Relaxed structures from a DFT study of gaseous Sn(OtBu)2; name: bis(tert-butoxo)tin

They can include metastable forms and fragments. An ion may have rearranged or come apart. Learned potentials proposed many of the starting structures.

The neutral form of Sn(OtBu)2 (8 C, 18 H, 2 O and 1 Sn atoms, singlet), relaxed in ωB97X-D3(BJ):
29
pbc="F F F"
Sn 0.11 -0.979 1.945
C 2.203 1.951 0.117
C 0.92 1.838 0.947
C -0.111 2.871 0.479
C 1.235 2.046 2.433
O 0.365 0.55 0.707
H 2.662 2.948 0.219
H 2.935 1.195 0.442
H 1.978 1.775 -0.946
H -0.355 2.701 -0.581
H 0.27 3.899 0.593
H -1.038 2.774 1.065
H 0.323 1.942 3.045
H 1.648 3.051 2.612
H 1.977 1.311 2.787
C -1.587 -3.49 -1.133
C -0.988 -2.133 -0.754
C -2.008 -1.015 -0.992
C 0.294 -1.875 -1.552
O -0.676 -2.208 0.64
H -2.491 -3.685 -0.536
H -1.857 -3.519 -2.201
H -0.862 -4.294 -0.932
H -2.306 -0.974 -2.052
H -2.911 -1.196 -0.388
H -1.578 -0.042 -0.71
H 0.726 -0.903 -1.271
H 1.031 -2.668 -1.346
H 0.089 -1.868 -2.635

The cation of Sn(OtBu)2 (8 C, 18 H, 2 O and 1 Sn atoms, charge +1, doublet), relaxed in ωB97X-D3(BJ):
29
pbc="F F F"
Sn -0.116 -0.781 1.983
C 2.535 1.858 0.542
C 1.075 1.815 0.989
C 0.214 2.78 0.176
C 0.949 2.095 2.487
O 0.586 0.477 0.703
H 2.956 2.863 0.694
H 3.14 1.139 1.115
H 2.614 1.607 -0.526
H 0.276 2.536 -0.895
H 0.557 3.816 0.315
H -0.84 2.721 0.49
H -0.105 2.043 2.815
H 1.312 3.102 2.738
H 1.554 1.382 3.077
C -1.446 -3.557 -1.267
C -1.043 -2.144 -0.835
C -2.222 -1.195 -0.624
C -0.036 -1.537 -1.909
O -0.213 -2.203 0.263
H -2.117 -4 -0.516
H -1.978 -3.511 -2.228
H -0.561 -4.199 -1.377
H -2.848 -1.151 -1.527
H -2.859 -1.56 0.2
H -1.874 -0.173 -0.408
H 0.312 -0.549 -1.582
H 0.81 -2.218 -2.062
H -0.632 -1.458 -2.83

The anion of Sn(OtBu)2 (8 C, 18 H, 2 O and 1 Sn atoms, charge -1, doublet), relaxed in ωB97X-D3(BJ):
29
pbc="F F F"
Sn 2.09 0.633 -0.693
C 0.483 3.386 0.742
C -0.245 2.031 0.834
C 0.074 1.372 2.189
C -1.763 2.263 0.726
O 0.126 1.197 -0.227
H 0.282 3.848 -0.239
H 1.572 3.234 0.832
H 0.163 4.084 1.536
H -0.218 2.014 3.039
H -0.456 0.41 2.274
H 1.155 1.165 2.255
H -2.142 2.914 1.534
H -2.288 1.296 0.774
H -1.997 2.728 -0.245
C -0.085 -1.495 -2.248
C 0.559 -2.098 -0.987
C -0.467 -2.083 0.161
C 0.985 -3.549 -1.276
O 1.71 -1.394 -0.606
H -0.958 -2.087 -2.577
H -0.415 -0.464 -2.043
H 0.652 -1.465 -3.067
H -0.002 -2.488 1.076
H -0.769 -1.043 0.353
H -1.362 -2.685 -0.079
H 1.465 -3.978 -0.381
H 0.126 -4.184 -1.558
H 1.722 -3.563 -2.097
